Relaxed point defects in GaAl3O6 (R-3)

Each is one defect in a periodic cell, named by the atoms that it adds and removes. Nearby atoms may have rearranged, and its site needn't be the most stable one. Unless it was free, the lattice is the bulk crystal's, which may come from another functional.

One interstitial P atom (Al24Ga8O48P, charge -3), loosely relaxed in r2SCAN:
81
Lattice="-9.632 0 0 -4.816 -8.3415 0 -4.816 -2.7805 8.7443" pbc="T T T"
O -10.455 -8.274 0.133
Al -9.646 -2.777 0.24
Al -4.76 -2.745 0.204
Al -7.117 -6.898 0.269
Al -11.933 -7.01 0.353
O -8.681 -6.615 1.041
O -11.056 -5.499 0.967
O -6.457 -8.424 1.117
O -13.709 -6.651 1.126
O -6.227 -5.509 1.111
O -8.87 -4.209 1.083
O -4.108 -4.208 1.114
O -11.271 -2.619 1.111
O -6.375 -2.514 1.113
O -3.757 -1.457 1.124
O -8.843 -1.619 1.207
O -12.146 -8.417 1.443
Ga -9.493 -8.256 1.71
Ga -14.273 -8.336 1.905
Ga -12.027 -4.169 1.932
Ga -7.13 -4.039 1.922
Al -9.439 -5.312 2.414
Al -4.837 -5.534 2.483
Al -2.338 -1.386 2.511
Al -7.226 -1.315 2.688
P -10.459 -7.013 3.2
O -8.013 -8.379 3.339
O -5.555 -7.004 3.329
O -7.855 -5.379 3.327
O -10.515 -4.065 3.321
O -5.69 -4.138 3.344
O -12.878 -5.379 3.381
O -7.94 -2.854 3.386
O -3.127 -2.854 3.367
O -10.397 -1.313 3.424
O -5.591 -1.408 3.456
O -13.09 -8.398 3.578
Al -7.228 -6.939 4.148
Al -4.781 -2.797 4.215
Al -12.28 -6.927 4.309
Al -9.616 -2.757 4.283
Al -12.023 -4.135 4.631
Al -7.198 -4.149 4.646
Al -14.528 -8.377 4.68
Al -9.627 -8.411 4.677
O -16.16 -8.177 5.43
O -8.864 -4.098 5.44
O -13.698 -9.864 5.526
O -8.844 -9.833 5.513
O -13.622 -6.925 5.542
O -8.676 -6.933 5.508
O -11.34 -5.65 5.472
O -6.44 -5.61 5.482
O -13.688 -4.051 5.499
O -11.136 -2.777 5.528
O -6.3 -2.784 5.542
O -11.312 -8.272 5.594
Al -9.622 -5.554 6.249
Al -16.824 -9.668 6.343
Al -12.065 -9.737 6.355
Al -14.443 -5.509 6.353
Ga -11.984 -6.901 6.945
Ga -7.201 -6.93 6.886
Ga -4.777 -2.744 6.916
Ga -9.702 -2.741 7.111
O -15.358 -9.351 7.404
O -10.383 -4.522 7.542
O -10.541 -9.662 7.742
O -12.753 -8.457 7.68
O -7.987 -8.473 7.682
O -10.253 -6.869 7.701
O -15.095 -6.753 7.69
O -12.961 -5.452 7.72
O -8.114 -5.479 7.703
O -5.558 -4.293 7.696
O -12.684 -2.619 7.706
O -7.85 -2.644 7.716
Al -14.402 -8.3 8.487
Al -9.565 -8.306 8.565
Al -7.174 -4.14 8.573
Al -11.949 -4.051 8.668

One interstitial P atom (Al24Ga8O48P, charge -1), loosely relaxed in r2SCAN:
81
Lattice="-9.632 0 0 -4.816 -8.3415 0 -4.816 -2.7805 8.7443" pbc="T T T"
Al -11.962 -6.937 0.19
Al -9.6 -2.799 0.196
Al -4.785 -2.735 0.214
Al -7.131 -6.946 0.507
O -6.423 -8.602 0.942
O -13.563 -6.717 0.9
O -6.17 -5.393 0.949
O -4.003 -4.177 1.02
O -11.333 -8.447 1.078
O -8.89 -6.789 1.107
O -11.032 -5.598 1.071
O -8.93 -4.278 1.086
O -11.222 -2.638 1.05
O -6.422 -2.594 1.09
O -8.613 -1.481 1.061
O -3.822 -1.425 1.097
Ga -14.271 -8.329 1.722
Ga -9.633 -8.362 1.947
Ga -11.914 -4.129 1.89
Ga -7.231 -4.139 1.927
Al -4.642 -5.183 2.341
O -6.924 -7 2.503
Al -9.65 -5.555 2.474
Al -7.201 -1.406 2.494
Al -2.374 -1.384 2.487
P -5.468 -6.947 3.165
O -10.379 -7.046 3.325
O -12.693 -5.416 3.276
O -10.533 -4.168 3.313
O -5.734 -4.046 3.284
O -3.154 -2.885 3.308
O -7.978 -2.842 3.33
O -5.609 -1.324 3.349
O -8.294 -8.536 3.446
O -12.834 -8.394 3.358
O -8.132 -5.299 3.438
O -10.411 -1.4 3.378
Al -12.045 -6.958 4.163
Al -7.529 -6.962 4.186
Al -9.633 -2.817 4.18
Al -4.808 -2.762 4.19
Al -9.717 -8.418 4.644
Al -12.036 -4.172 4.592
Al -7.246 -4.138 4.632
Al -14.481 -8.478 4.673
O -13.527 -6.973 5.45
O -11.293 -5.657 5.443
O -13.709 -4.109 5.416
O -13.684 -9.864 5.505
O -8.919 -9.879 5.5
O -16.167 -8.291 5.487
O -11.305 -8.27 5.511
O -8.809 -6.972 5.463
O -6.52 -5.649 5.463
O -8.912 -4.063 5.49
O -11.146 -2.806 5.477
O -6.33 -2.784 5.492
Al -16.875 -9.761 6.291
Al -14.448 -5.582 6.251
Al -9.65 -5.557 6.295
Al -12.04 -9.752 6.41
Ga -7.183 -6.95 6.847
Ga -12.023 -6.971 6.877
Ga -9.609 -2.787 6.884
Ga -4.816 -2.797 6.882
O -7.956 -8.489 7.603
O -10.266 -6.804 7.635
O -8.16 -5.497 7.644
O -5.545 -4.385 7.621
O -15.381 -9.683 7.673
O -10.579 -9.693 7.696
O -12.782 -8.508 7.703
O -15.087 -6.861 7.653
O -12.964 -5.518 7.667
O -10.381 -4.332 7.68
O -12.691 -2.693 7.653
O -7.901 -2.675 7.697
Al -9.586 -8.333 8.44
Al -14.397 -8.356 8.526
Al -12.006 -4.176 8.524
Al -7.19 -4.177 8.488

One interstitial P atom (Al24Ga8O48P, charge +1), loosely relaxed in r2SCAN:
81
Lattice="-9.632 0 0 -4.816 -8.3415 0 -4.816 -2.7805 8.7443" pbc="T T T"
Al -11.785 -6.93 0.111
Al -7.247 -6.931 0.22
Al -9.635 -2.818 0.166
Al -4.795 -2.844 0.227
P -14.086 -8.295 0.492
O -13.409 -6.831 0.897
O -8.501 -1.401 0.923
O -11.279 -8.456 1.056
O -8.862 -6.739 1.09
O -6.169 -5.671 1.112
O -11.014 -5.58 1.052
O -4.098 -4.35 1.076
O -8.913 -4.24 1.069
O -11.25 -2.604 1.097
O -6.424 -2.647 1.055
O -3.931 -1.54 1.118
O -6.903 -8.458 1.16
Ga -9.59 -8.329 1.895
Ga -11.998 -4.194 1.888
Ga -7.204 -4.165 1.889
Ga -14.97 -8.294 2.341
Al -9.618 -5.562 2.459
Al -4.823 -5.457 2.51
Al -2.571 -1.482 2.468
Al -7.208 -1.33 2.491
O -10.377 -7.037 3.293
O -12.797 -5.488 3.286
O -7.974 -5.442 3.299
O -10.542 -4.19 3.291
O -5.742 -4.13 3.319
O -3.197 -2.935 3.323
O -7.987 -2.832 3.265
O -5.571 -1.285 3.327
O -12.996 -8.354 3.37
O -8.152 -8.356 3.351
O -5.595 -6.881 3.439
O -10.54 -1.374 3.405
Al -12.032 -6.956 4.136
Al -9.628 -2.814 4.147
Al -7.282 -6.912 4.214
Al -4.834 -2.764 4.194
Al -9.642 -8.341 4.598
Al -12.038 -4.179 4.603
Al -7.218 -4.15 4.598
Al -14.366 -8.339 4.788
O -16.078 -8.235 5.437
O -11.294 -8.233 5.433
O -8.726 -6.946 5.441
O -11.268 -5.653 5.427
O -8.867 -4.084 5.419
O -11.092 -2.792 5.42
O -13.655 -9.85 5.453
O -8.873 -9.836 5.451
O -13.515 -6.915 5.468
O -6.49 -5.638 5.458
O -13.704 -4.077 5.454
O -6.306 -2.774 5.452
Al -16.826 -9.735 6.218
Al -11.999 -9.727 6.288
Al -9.608 -5.56 6.269
Al -14.449 -5.545 6.276
Ga -12.008 -6.944 6.835
Ga -9.587 -2.786 6.828
Ga -7.186 -6.938 6.861
Ga -4.793 -2.793 6.89
O -15.271 -9.628 7.618
O -10.609 -9.587 7.609
O -7.924 -8.514 7.59
O -15.086 -6.855 7.648
O -12.973 -5.505 7.63
O -10.3 -4.367 7.626
O -5.641 -4.421 7.633
O -12.458 -2.699 7.56
O -12.772 -8.481 7.671
O -10.284 -6.839 7.655
O -8.167 -5.543 7.683
O -7.876 -2.666 7.651
Al -9.566 -8.318 8.442
Al -11.884 -4.238 8.432
Al -14.37 -8.3 8.516
Al -7.267 -4.183 8.531

One interstitial P atom (Al24Ga8O48P, charge +3), loosely relaxed in r2SCAN:
81
Lattice="-9.632 0 0 -4.816 -8.3415 0 -4.816 -2.7805 8.7443" pbc="T T T"
Al -9.597 -2.734 0.2
Al -12.013 -6.931 0.254
Al -7.203 -6.946 0.251
Al -4.785 -2.773 0.361
O -6.208 -5.605 1.044
O -8.822 -4.205 0.985
O -11.248 -2.58 1.04
O -11.333 -8.421 1.122
O -6.547 -8.435 1.097
O -13.641 -6.775 1.087
O -8.865 -6.74 1.122
O -11.017 -5.561 1.09
O -4.11 -4.287 1.094
O -6.428 -2.575 1.089
O -8.643 -1.427 1.059
O -3.82 -1.43 1.098
Ga -12.019 -4.119 1.841
Ga -14.441 -8.343 1.868
Ga -9.595 -8.338 1.851
Ga -7.085 -4.148 1.873
Al -9.468 -5.26 2.248
Al -4.762 -5.567 2.446
Al -7.232 -1.42 2.458
Al -2.417 -1.371 2.466
O -7.774 -5.453 3.199
O -10.576 -3.958 3.173
O -13.02 -8.446 3.309
O -8.208 -8.311 3.324
O -5.493 -7.052 3.297
O -12.753 -5.48 3.333
O -5.669 -4.192 3.298
O -7.965 -2.897 3.307
O -3.188 -2.845 3.286
O -5.583 -1.362 3.306
O -10.429 -1.261 3.327
O -10.626 -7.27 3.504
Al -7.123 -6.957 4.05
Al -9.628 -2.727 4.131
Al -12.321 -7.076 4.157
P -9.922 -6.015 4.244
Al -4.829 -2.837 4.151
Al -12.08 -4.052 4.507
Al -9.761 -8.587 4.617
Al -14.522 -8.397 4.608
Al -7.199 -4.186 4.567
O -9.019 -6.853 5.287
O -11.096 -5.61 5.289
O -16.198 -8.214 5.43
O -6.503 -5.704 5.445
O -8.909 -4.203 5.391
O -13.675 -4.089 5.421
O -11.134 -2.773 5.449
O -6.316 -2.812 5.442
O -13.721 -9.865 5.455
O -8.883 -9.87 5.467
O -11.371 -8.284 5.524
O -13.562 -6.978 5.469
Al -12.052 -9.808 6.318
Al -16.875 -9.732 6.303
Al -14.423 -5.539 6.267
Al -9.562 -5.452 6.602
Ga -7.096 -6.943 6.911
Ga -4.801 -2.785 6.871
Ga -9.66 -2.723 6.858
Ga -12.057 -7.05 6.952
O -7.99 -8.453 7.629
O -12.919 -5.49 7.589
O -5.552 -4.342 7.641
O -10.585 -9.695 7.67
O -15.424 -9.641 7.661
O -12.818 -8.571 7.686
O -15.043 -6.823 7.659
O -10.304 -6.797 7.673
O -8.136 -5.54 7.7
O -10.361 -4.282 7.718
O -7.92 -2.693 7.664
O -12.7 -2.639 7.676
Al -14.435 -8.346 8.475
Al -9.613 -8.349 8.507
Al -7.183 -4.153 8.522
Al -12.028 -4.139 8.517

One interstitial P atom (Al24Ga8O48P, charge +5), loosely relaxed in r2SCAN:
81
Lattice="-9.632 0 0 -4.816 -8.3415 0 -4.816 -2.7805 8.7443" pbc="T T T"
Al -7.217 -6.986 0.21
Al -12.067 -6.939 0.21
Al -9.602 -2.762 0.21
Al -4.813 -2.782 0.414
O -8.905 -6.843 0.99
O -11.1 -5.55 0.991
O -8.882 -4.294 0.99
O -6.552 -8.47 1.08
O -11.344 -8.387 1.124
O -13.686 -6.773 1.08
O -6.326 -5.636 1.126
O -4.201 -4.312 1.127
O -11.218 -2.665 1.124
O -6.444 -2.549 1.128
O -3.795 -1.486 1.128
O -8.649 -1.445 1.081
Ga -9.591 -8.414 1.827
Ga -12.119 -4.17 1.824
Ga -7.177 -4.104 1.825
Ga -14.444 -8.343 1.851
Al -9.628 -5.562 2.024
Al -4.817 -5.581 2.462
Al -7.233 -1.379 2.461
Al -2.386 -1.387 2.462
O -12.963 -8.371 3.305
O -8.183 -8.324 3.323
O -5.529 -7.049 3.305
O -12.74 -5.434 3.323
O -5.764 -4.204 3.302
O -7.959 -2.933 3.322
O -3.103 -2.898 3.301
O -10.391 -1.271 3.306
O -5.568 -1.246 3.302
O -10.358 -6.752 3.39
O -8.234 -5.604 3.39
O -10.288 -4.339 3.389
Al -12.152 -6.994 4.123
Al -7.126 -7.032 4.122
Al -4.812 -2.782 4.145
Al -9.605 -2.663 4.123
P -9.627 -5.564 4.368
Al -9.651 -8.463 4.615
Al -14.444 -8.343 4.593
Al -12.131 -4.094 4.615
Al -7.105 -4.132 4.615
O -8.968 -6.788 5.348
O -11.022 -5.523 5.346
O -8.899 -4.376 5.348
O -13.69 -9.88 5.436
O -8.866 -9.855 5.432
O -16.154 -8.228 5.436
O -11.297 -8.193 5.416
O -13.493 -6.921 5.436
O -6.516 -5.693 5.415
O -13.728 -4.077 5.433
O -11.073 -2.803 5.415
O -6.294 -2.756 5.433
Al -16.871 -9.739 6.276
Al -12.023 -9.747 6.276
Al -14.44 -5.545 6.276
Al -9.628 -5.562 6.714
Ga -12.079 -7.022 6.912
Ga -7.138 -6.957 6.913
Ga -4.813 -2.782 6.886
Ga -9.666 -2.71 6.913
O -15.462 -9.639 7.61
O -12.813 -8.577 7.61
O -8.04 -8.461 7.614
O -15.056 -6.814 7.611
O -12.93 -5.49 7.612
O -7.912 -2.738 7.614
O -10.608 -9.681 7.657
O -10.374 -6.83 7.748
O -8.157 -5.575 7.747
O -5.571 -4.353 7.658
O -10.352 -4.282 7.748
O -12.704 -2.655 7.657
Al -14.444 -8.344 8.324
Al -9.655 -8.364 8.528
Al -7.189 -4.186 8.528
Al -12.04 -4.14 8.528

One interstitial P atom (Al24Ga8O48P, charge -2, atomic moments summing to 0.7 μB), loosely relaxed in r2SCAN:
81
Lattice="-9.632 0 0 -4.816 -8.3415 0 -4.816 -2.7805 8.7443" pbc="T T T"
O -10.535 -8.375 0.117
Al -4.742 -2.776 0.187
Al -7.145 -6.892 0.261
Al -9.565 -2.681 0.272
Al -11.924 -6.996 0.354
O -8.731 -6.617 1.023
O -11.037 -5.472 0.98
O -6.492 -8.415 1.125
O -13.719 -6.714 1.116
O -6.232 -5.519 1.11
O -4.101 -4.237 1.115
O -8.846 -4.149 1.085
O -11.2 -2.579 1.137
O -6.359 -2.492 1.089
O -3.755 -1.479 1.118
O -8.613 -1.384 1.144
Ga -9.518 -8.292 1.705
O -11.808 -8.047 1.834
Ga -12.019 -4.147 1.926
Ga -7.108 -4.026 1.921
Ga -14.391 -8.296 1.99
Al -9.462 -5.3 2.364
Al -4.832 -5.534 2.477
Al -2.365 -1.396 2.516
Al -7.238 -1.278 2.658
P -10.478 -7.007 3.181
O -8.045 -8.387 3.339
O -5.578 -6.998 3.334
O -7.891 -5.391 3.312
O -10.521 -4.073 3.317
O -5.703 -4.148 3.341
O -12.881 -5.403 3.379
O -3.135 -2.869 3.361
O -7.949 -2.836 3.359
O -5.583 -1.412 3.433
O -10.406 -1.312 3.401
O -13.144 -8.416 3.609
Al -7.25 -6.941 4.147
Al -4.792 -2.815 4.214
Al -12.311 -6.943 4.328
Al -9.618 -2.766 4.271
Al -9.643 -8.457 4.649
Al -7.21 -4.156 4.634
Al -12.029 -4.15 4.627
Al -14.544 -8.395 4.733
O -16.181 -8.193 5.441
O -8.869 -4.103 5.427
O -13.721 -9.886 5.547
O -8.85 -9.853 5.515
O -8.714 -6.956 5.454
O -11.352 -5.671 5.465
O -6.463 -5.622 5.481
O -13.693 -4.066 5.5
O -11.145 -2.781 5.528
O -6.308 -2.795 5.531
O -11.324 -8.292 5.574
O -13.638 -6.94 5.563
Al -9.621 -5.579 6.207
Al -12.069 -9.756 6.355
Al -16.836 -9.682 6.356
Al -14.463 -5.515 6.356
Ga -11.971 -6.927 6.939
Ga -7.192 -6.944 6.894
Ga -4.776 -2.742 6.919
Ga -9.703 -2.756 7.092
O -15.372 -9.368 7.445
O -10.364 -4.563 7.49
O -10.561 -9.674 7.73
O -12.76 -8.459 7.68
O -7.99 -8.483 7.687
O -10.246 -6.892 7.7
O -15.089 -6.725 7.705
O -12.946 -5.458 7.711
O -8.098 -5.498 7.701
O -5.534 -4.279 7.723
O -7.869 -2.658 7.725
O -12.684 -2.632 7.74
Al -14.41 -8.263 8.467
Al -11.884 -4.131 8.502
Al -9.575 -8.339 8.561
Al -7.169 -4.148 8.571

One interstitial P atom (Al24Ga8O48P, atomic moments summing to 0.7 μB), loosely relaxed in r2SCAN:
81
Lattice="-9.632 0 0 -4.816 -8.3415 0 -4.816 -2.7805 8.7443" pbc="T T T"
Al -11.902 -6.927 0.152
Al -7.239 -6.933 0.225
Al -9.638 -2.839 0.185
Al -4.793 -2.788 0.217
P -13.886 -8.257 0.563
O -13.55 -6.511 1.009
O -8.54 -1.614 0.977
O -11.304 -8.465 1.057
O -8.867 -6.764 1.088
O -11.035 -5.594 1.059
O -6.233 -5.617 1.089
O -8.927 -4.288 1.071
O -4.12 -4.217 1.086
O -11.262 -2.606 1.092
O -6.405 -2.644 1.055
O -3.912 -1.492 1.101
O -6.843 -8.452 1.162
Ga -9.61 -8.334 1.898
Ga -12.018 -4.187 1.883
Ga -7.208 -4.155 1.885
Ga -14.908 -8.302 2.313
Al -9.617 -5.565 2.45
Al -4.798 -5.478 2.446
Al -2.554 -1.463 2.462
Al -7.231 -1.358 2.465
O -8.148 -8.353 3.349
O -10.376 -7.041 3.294
O -12.786 -5.468 3.303
O -7.979 -5.454 3.306
O -10.534 -4.189 3.277
O -5.732 -4.153 3.313
O -7.973 -2.856 3.287
O -3.186 -2.911 3.326
O -5.579 -1.293 3.319
O -12.965 -8.37 3.404
O -5.593 -6.894 3.418
O -10.513 -1.366 3.398
Al -12.029 -6.951 4.142
Al -9.62 -2.825 4.145
Al -7.27 -6.917 4.204
Al -4.834 -2.778 4.199
Al -9.638 -8.351 4.596
Al -12.038 -4.178 4.593
Al -7.207 -4.161 4.596
Al -14.363 -8.35 4.776
O -8.873 -9.833 5.44
O -16.073 -8.242 5.439
O -11.284 -8.237 5.443
O -8.721 -6.951 5.443
O -11.262 -5.653 5.421
O -13.705 -4.083 5.435
O -8.86 -4.091 5.425
O -11.062 -2.791 5.377
O -13.653 -9.855 5.466
O -13.52 -6.922 5.462
O -6.483 -5.651 5.459
O -6.301 -2.784 5.455
Al -16.818 -9.754 6.204
Al -11.99 -9.742 6.293
Al -9.608 -5.559 6.268
Al -14.443 -5.538 6.275
Ga -12.012 -6.96 6.832
Ga -9.601 -2.783 6.838
Ga -7.196 -6.953 6.862
Ga -4.749 -2.78 6.947
O -12.426 -2.762 7.408
O -15.316 -9.649 7.645
O -10.613 -9.594 7.618
O -7.95 -8.536 7.59
O -10.286 -6.822 7.639
O -12.977 -5.529 7.601
O -10.316 -4.361 7.632
O -5.615 -4.405 7.638
O -12.792 -8.495 7.663
O -15.101 -6.863 7.657
O -8.158 -5.527 7.669
O -7.879 -2.67 7.656
Al -11.931 -4.244 8.436
Al -14.397 -8.33 8.519
Al -9.598 -8.281 8.462
Al -7.238 -4.173 8.528

One interstitial P atom (Al24Ga8O48P, charge +2, atomic moments summing to 0.8 μB), loosely relaxed in r2SCAN:
81
Lattice="-9.632 0 0 -4.816 -8.3415 0 -4.816 -2.7805 8.7443" pbc="T T T"
Al -11.987 -7.007 0.177
Al -7.287 -7.045 0.174
Al -9.595 -2.846 0.165
Al -4.81 -2.774 0.22
O -13.686 -6.849 0.831
O -4.013 -4.229 1.049
O -8.622 -1.558 1.045
O -11.382 -8.496 1.086
O -6.608 -8.521 1.059
O -8.86 -6.829 1.095
O -11.032 -5.693 1.055
O -8.935 -4.33 1.072
O -6.434 -2.678 1.1
O -11.229 -2.606 1.059
O -3.878 -1.463 1.106
O -6.303 -5.799 1.158
Ga -14.504 -8.682 1.824
Ga -11.774 -4.191 1.779
Ga -9.662 -8.352 1.909
Ga -7.263 -4.16 1.958
P -5.158 -6.455 2.199
Al -9.599 -5.604 2.481
Al -7.219 -1.397 2.476
Al -2.519 -1.41 2.474
Al -4.322 -4.534 2.807
O -8.204 -8.378 3.349
O -13.028 -8.34 3.278
O -10.388 -7.044 3.32
O -7.985 -5.452 3.339
O -10.487 -4.148 3.274
O -3.315 -2.957 3.281
O -8.004 -2.842 3.319
O -10.465 -1.336 3.298
O -12.547 -5.403 3.361
O -5.828 -3.967 3.403
O -5.624 -1.253 3.355
O -5.843 -7.121 3.482
Al -12.055 -6.973 4.161
Al -9.637 -2.775 4.153
Al -7.401 -6.955 4.271
Al -4.923 -2.625 4.334
Al -14.509 -8.362 4.634
Al -9.692 -8.312 4.612
Al -11.97 -4.196 4.671
Al -7.261 -4.145 4.66
O -13.726 -9.827 5.436
O -11.344 -8.244 5.446
O -13.574 -6.936 5.394
O -13.724 -4.086 5.402
O -11.149 -2.768 5.419
O -8.92 -9.798 5.485
O -16.154 -8.264 5.482
O -8.785 -6.952 5.481
O -11.271 -5.674 5.498
O -6.517 -5.637 5.487
O -8.921 -4.075 5.454
O -6.356 -2.756 5.522
Al -16.871 -9.74 6.281
Al -12.083 -9.718 6.293
Al -14.459 -5.56 6.257
Al -9.637 -5.557 6.316
Ga -9.643 -2.801 6.845
Ga -12.041 -6.964 6.851
Ga -7.195 -6.953 6.882
Ga -4.831 -2.787 6.932
O -7.948 -8.512 7.634
O -12.997 -5.533 7.631
O -12.695 -2.712 7.629
O -15.396 -9.718 7.657
O -10.627 -9.675 7.661
O -12.807 -8.525 7.669
O -15.108 -6.873 7.674
O -10.321 -6.866 7.716
O -8.192 -5.525 7.66
O -10.394 -4.354 7.673
O -5.573 -4.356 7.671
O -7.925 -2.704 7.655
Al -9.573 -8.351 8.404
Al -14.43 -8.389 8.509
Al -12.023 -4.216 8.497
Al -7.235 -4.205 8.497

One interstitial P atom (Al24Ga8O48P, charge +4, atomic moments summing to 0.8 μB), loosely relaxed in r2SCAN:
81
Lattice="-9.632 0 0 -4.816 -8.3415 0 -4.816 -2.7805 8.7443" pbc="T T T"
Al -7.217 -6.974 0.22
Al -12.055 -6.945 0.222
Al -9.611 -2.77 0.221
Al -4.812 -2.784 0.45
O -8.892 -6.818 1.029
O -11.083 -5.573 1.032
O -8.908 -4.297 1.029
O -6.552 -8.457 1.078
O -11.362 -8.433 1.088
O -13.672 -6.78 1.077
O -6.276 -5.63 1.086
O -4.152 -4.309 1.123
O -11.246 -2.626 1.089
O -6.463 -2.59 1.124
O -8.66 -1.453 1.078
O -3.82 -1.45 1.124
Ga -9.632 -8.373 1.854
Ga -14.444 -8.344 1.854
Ga -12.059 -4.154 1.855
Ga -7.192 -4.162 1.855
Al -9.623 -5.562 2.167
Al -4.787 -5.569 2.458
Al -7.237 -1.41 2.459
Al -2.411 -1.368 2.46
O -12.977 -8.403 3.303
O -8.17 -8.319 3.328
O -10.458 -7.023 3.289
O -5.493 -7.046 3.302
O -7.94 -5.547 3.277
O -12.746 -5.447 3.329
O -5.712 -4.187 3.297
O -10.477 -4.118 3.287
O -7.97 -2.921 3.329
O -3.144 -2.863 3.298
O -5.577 -1.296 3.298
O -10.412 -1.243 3.304
Al -12.148 -7.026 4.091
Al -7.103 -7.009 4.087
Al -4.814 -2.782 4.148
Al -9.636 -2.652 4.091
P -9.641 -5.563 4.443
Al -9.688 -8.446 4.561
Al -14.447 -8.344 4.599
Al -7.102 -4.173 4.557
Al -12.1 -4.069 4.56
O -8.968 -6.776 5.342
O -11.021 -5.531 5.342
O -8.911 -4.378 5.341
O -13.704 -9.885 5.435
O -8.89 -9.827 5.431
O -16.154 -8.213 5.434
O -11.314 -8.218 5.438
O -13.483 -6.931 5.435
O -6.487 -5.693 5.437
O -13.693 -4.07 5.431
O -11.09 -2.776 5.437
O -6.309 -2.79 5.431
Al -12.031 -9.771 6.277
Al -16.888 -9.721 6.276
Al -14.415 -5.54 6.276
Al -9.624 -5.562 6.757
Ga -12.082 -7.048 6.914
Ga -7.113 -6.951 6.911
Ga -4.813 -2.784 6.87
Ga -9.685 -2.693 6.911
O -15.459 -9.624 7.633
O -12.826 -8.583 7.635
O -8.025 -8.454 7.617
O -15.046 -6.822 7.634
O -12.929 -5.506 7.616
O -7.927 -2.731 7.617
O -10.609 -9.691 7.652
O -10.368 -6.84 7.744
O -8.148 -5.568 7.744
O -5.561 -4.352 7.654
O -10.361 -4.282 7.745
O -12.713 -2.649 7.653
Al -14.445 -8.343 8.416
Al -9.644 -8.37 8.526
Al -7.189 -4.174 8.526
Al -12.05 -4.146 8.526

One interstitial Na atom (Al24Ga8NaO48, charge +1), loosely relaxed in r2SCAN:
81
Lattice="-9.632 0 0 -4.816 -8.3415 0 -4.816 -2.7805 8.7443" pbc="T T T"
Al -7.249 -6.97 0.233
Al -9.637 -2.783 0.231
Al -4.817 -2.807 0.233
O -11.331 -8.45 0.977
O -13.696 -6.847 0.98
O -11.126 -5.602 0.98
O -6.581 -8.467 1.076
O -8.901 -6.799 1.094
O -6.271 -5.633 1.083
O -8.968 -4.299 1.081
O -4.139 -4.324 1.093
O -11.267 -2.611 1.076
O -6.465 -2.629 1.081
O -3.855 -1.481 1.077
O -8.664 -1.439 1.095
Ga -14.503 -8.367 1.872
Ga -9.613 -8.392 1.871
Ga -7.234 -4.187 1.886
Ga -12.036 -4.141 1.869
Na -12.049 -6.968 2.192
Al -9.588 -5.568 2.477
Al -4.86 -5.536 2.477
Al -7.254 -1.458 2.479
Al -2.418 -1.405 2.452
O -8.145 -8.359 3.291
O -5.545 -7.059 3.281
O -7.96 -5.483 3.302
O -10.564 -4.215 3.28
O -5.747 -4.169 3.302
O -7.994 -2.911 3.303
O -3.164 -2.891 3.29
O -10.392 -1.311 3.292
O -5.593 -1.29 3.281
O -12.936 -8.389 3.373
O -10.375 -7.026 3.373
O -12.835 -5.491 3.373
Al -7.221 -6.967 4.137
Al -9.65 -2.809 4.138
Al -4.833 -2.786 4.138
Al -12.052 -6.967 4.424
Al -14.451 -8.372 4.591
Al -9.635 -8.343 4.59
Al -12.067 -4.187 4.59
Al -7.235 -4.187 4.599
O -13.702 -9.854 5.436
O -8.9 -9.847 5.392
O -16.121 -8.256 5.394
O -8.727 -6.953 5.436
O -6.472 -5.672 5.43
O -13.726 -4.093 5.436
O -8.904 -4.103 5.43
O -11.134 -2.798 5.393
O -6.332 -2.783 5.429
O -11.284 -8.263 5.501
O -13.559 -6.983 5.501
O -11.312 -5.654 5.501
Al -16.867 -9.749 6.149
Al -12.056 -9.759 6.294
Al -14.466 -5.567 6.294
Al -9.631 -5.576 6.294
Ga -7.227 -6.957 6.83
Ga -9.637 -2.807 6.831
Ga -4.839 -2.796 6.829
Ga -12.05 -6.968 6.985
O -15.407 -9.669 7.576
O -8.03 -8.525 7.576
O -12.712 -2.708 7.576
O -10.615 -9.706 7.656
O -12.824 -8.531 7.69
O -10.309 -6.856 7.69
O -15.139 -6.841 7.656
O -13.015 -5.515 7.688
O -8.189 -5.534 7.663
O -10.395 -4.357 7.656
O -5.59 -4.341 7.664
O -7.924 -2.685 7.665
Al -9.648 -8.375 8.502
Al -14.471 -8.344 8.503
Al -12.032 -4.183 8.504
Al -7.235 -4.187 8.501
Al -16.866 -9.748 8.701
